Relaxed surfaces of ZrSnOsMg (F-43m)

Miller indices refer to the conventional cell with roughly a = 6.6 Å. A slab's termination, or an adsorbate's site, needn't be the most stable one. Unless it was free, the lattice is the bulk crystal's, which may come from another functional.

A (100) slab (10 Mg, 10 Os, 10 Sn and 10 Zr atoms), relaxed in r2SCAN:
40
Lattice="6.5865 0 0 0 6.5865 0 0 0 31.4664" pbc="T T F"
Sn 3.813 0.483 7.739
Mg 6.065 2.787 7.781
Mg 2.923 3.601 7.862
Zr 0.248 6.209 7.92
Os 1.597 1.515 9.104
Os 4.958 5.005 9.155
Zr 0.104 3.364 10.628
Sn 3.4 3.168 10.707
Zr 3.209 6.506 10.68
Sn 6.506 0.093 10.824
Mg 1.666 1.675 12.409
Os 1.649 4.906 12.422
Mg 4.944 4.887 12.367
Os 4.928 1.66 12.477
Sn 3.301 6.567 14.046
Sn 0.001 3.286 14.064
Zr 3.3 3.291 14.079
Zr 0.005 6.57 14.06
Os 1.648 1.637 15.711
Mg 4.944 1.633 15.704
Mg 1.652 4.926 15.726
Os 4.947 4.93 15.719
Zr 0.004 3.277 17.37
Sn 3.295 3.274 17.385
Sn 0.008 6.579 17.366
Zr 3.295 6.585 17.352
Os 4.946 1.613 19.008
Os 1.667 4.953 18.954
Mg 4.93 4.968 19.022
Mg 1.652 1.594 19.064
Sn 0.09 3.387 20.607
Sn 3.196 6.462 20.724
Zr 6.491 0.07 20.802
Zr 3.387 3.213 20.75
Os 1.638 1.712 22.276
Os 4.998 4.808 22.327
Zr 6.347 2.916 23.51
Mg 3.673 0.308 23.568
Mg 0.531 6.08 23.649
Sn 2.782 3.776 23.691

A (100) slab (5 Mg, 5 Os, 5 Sn and 5 Zr atoms), relaxed in r2SCAN with the first 8 atoms held:
20
Lattice="4.6574 0 0 0 4.6574 0 0 0 29.8197" pbc="T T F"
Sn 0 0 12.44
Zr 2.329 2.329 12.44
Os 2.329 0 14.087
Mg 0 2.329 14.087
Zr 0 0 15.733
Sn 2.329 2.329 15.733
Mg 2.329 0 17.38
Os 0 2.329 17.38
Mg 0 2.329 7.011
Os 2.329 0 7.735
Zr 0 0 9.1
Sn 2.329 2.329 9.119
Mg 2.329 0 10.764
Os 0 2.329 10.846
Sn 0 0 19.015
Zr 2.329 2.329 19.012
Mg 0 2.329 20.649
Os 2.329 0 20.66
Zr 0 0 22.305
Sn 2.329 2.329 22.447

A (110) slab (7 Mg, 7 Os, 7 Sn and 7 Zr atoms), relaxed in r2SCAN:
28
Lattice="4.6574 0 0 0 6.5865 0 0 0 28.9722" pbc="T T F"
Mg 2.329 4.64 6.62
Sn 0 3.255 7.431
Zr 0 6.559 7.589
Os 2.329 1.675 7.716
Zr 2.329 3.368 9.747
Sn 2.329 6.55 9.787
Mg 0 1.693 9.853
Os 0 5.013 9.866
Mg 2.329 4.957 12.136
Zr 0 0.035 12.161
Os 2.329 1.678 12.158
Sn 0 3.315 12.164
Sn 2.329 0.028 14.486
Mg 0 1.676 14.486
Zr 2.329 3.33 14.486
Os 0 4.971 14.486
Zr 0 0.035 16.811
Os 2.329 1.678 16.814
Sn 0 3.315 16.808
Mg 2.329 4.957 16.836
Mg 0 1.693 19.12
Os 0 5.013 19.106
Zr 2.329 3.368 19.225
Sn 2.329 6.55 19.185
Os 2.329 1.675 21.257
Zr 0 6.559 21.383
Sn 0 3.255 21.541
Mg 2.329 4.64 22.353

A (311) slab (7 Mg, 7 Os, 7 Sn and 7 Zr atoms), relaxed in r2SCAN with the first 10 atoms held:
28
Lattice="4.6574 0 0 -2.3287 7.7234 0 0 0 28.4049" pbc="T T F"
Zr 0 0 11.968
Os 2.329 4.915 12.465
Sn 2.329 2.106 12.961
Mg 0 7.021 13.458
Zr 0 4.213 13.954
Os 0 1.404 14.451
Sn 2.329 6.319 14.947
Mg 2.329 3.511 15.444
Zr 2.329 0.702 15.94
Os 0 5.617 16.437
Mg 2.328 4.655 7.108
Zr 0.001 7.193 8.111
Os 0 4.459 8.612
Sn 0 1.514 8.791
Mg 2.329 6.278 9.52
Zr 2.329 3.426 9.849
Os 2.328 0.671 10.451
Sn 0 5.634 11.036
Mg 0 2.808 11.436
Sn 0 2.857 17.041
Mg 2.329 7.661 17.438
Zr 2.328 4.842 18.057
Os 2.329 1.961 18.406
Sn 0 6.985 18.954
Zr -0.001 1.414 19.883
Os 2.329 6.231 20.122
Sn 2.329 3.362 20.784
Mg 0 4.957 21.035

A (310) slab (10 Mg, 10 Os, 10 Sn and 10 Zr atoms), relaxed in r2SCAN:
40
Lattice="6.5865 0 0 0 10.4142 0 0 0 24.3728" pbc="T T F"
Mg 6.078 7.053 6.723
Mg 2.623 7.671 7.14
Sn 3.215 0.109 7.441
Zr 0.163 10.287 7.738
Os 1.423 5.252 7.844
Zr 3.062 3.245 8.43
Sn 6.365 3.204 8.409
Os 4.878 8.572 8.57
Sn 3.308 6.266 9.537
Zr 0 6.403 9.54
Mg 4.791 1.094 9.603
Os 1.479 1.152 9.588
Zr 3.087 9.332 10.495
Os 4.742 4.134 10.606
Mg 1.47 4.189 10.572
Sn 6.528 9.388 10.645
Sn 3.135 2.102 11.693
Zr 6.444 2.088 11.691
Mg 4.862 7.333 11.662
Os 1.481 7.299 11.757
Os 4.774 10.405 12.616
Zr 3.15 5.202 12.682
Sn 6.429 5.188 12.68
Mg 1.569 10.372 12.711
Sn 3.235 8.317 13.728
Mg 4.764 3.101 13.801
Os 1.449 3.156 13.766
Zr 6.38 8.372 13.878
Zr 3.293 0.887 14.832
Sn 0.015 1.024 14.836
Os 4.772 6.138 14.784
Mg 1.497 6.196 14.769
Os 1.584 9.132 15.803
Zr 6.355 4.045 15.943
Sn 3.071 4.086 15.964
Os 4.716 2.038 16.529
Zr 3.457 7.417 16.634
Sn 6.508 7.181 16.931
Mg 5.917 10.033 17.233
Mg 2.785 0.237 17.65

A (210) slab (14 Mg, 14 Os, 14 Sn and 14 Zr atoms), relaxed in r2SCAN:
56
Lattice="6.5865 0 0 0 14.728 0 0 0 25.3096" pbc="T T F"
Mg 3.027 4.226 7.088
Mg 6.061 4.663 7.424
Os 4.825 2.27 7.848
Sn 3.376 14.664 7.833
Zr 0.895 1.739 7.901
Sn 6.454 7.381 8.294
Zr 3.369 7.224 8.435
Mg 0.833 13.344 8.46
Os 1.591 5.297 9.106
Os 4.782 12.538 9.09
Sn 3.082 10.427 9.456
Zr 6.396 10.382 9.543
Mg 5.348 0.505 9.78
Zr 3.29 2.993 9.784
Sn 6.331 3.256 9.987
Os 1.402 0.922 10.382
Os 4.723 8.225 10.444
Mg 1.521 8.196 10.454
Zr 3.145 13.345 10.931
Sn 3.208 5.932 11.23
Zr 6.387 5.983 11.213
Sn 6.525 13.168 11.2
Os 1.465 10.962 11.836
Mg 4.685 11.065 11.753
Mg 1.636 3.715 12.013
Os 4.724 3.786 12.116
Sn 3.259 1.473 12.655
Zr 6.354 1.473 12.655
Zr 3.125 8.837 12.655
Sn 6.4 8.837 12.655
Os 4.724 13.888 13.194
Mg 1.636 13.958 13.297
Os 1.465 6.712 13.474
Mg 4.685 6.608 13.557
Sn 6.525 4.506 14.11
Sn 3.208 11.742 14.08
Zr 6.387 11.691 14.097
Zr 3.145 4.329 14.379
Os 1.402 2.024 14.927
Os 4.723 9.449 14.865
Mg 1.521 9.478 14.856
Sn 6.331 14.418 15.322
Mg 5.348 2.441 15.53
Zr 3.29 14.681 15.525
Zr 6.396 7.292 15.767
Sn 3.082 7.246 15.854
Os 4.782 5.136 16.219
Os 1.591 12.377 16.203
Mg 0.833 4.329 16.85
Zr 3.369 10.449 16.875
Sn 6.454 10.293 17.016
Zr 0.895 1.207 17.409
Os 4.825 0.676 17.461
Sn 3.376 3.01 17.476
Mg 6.061 13.01 17.886
Mg 3.027 13.447 18.222
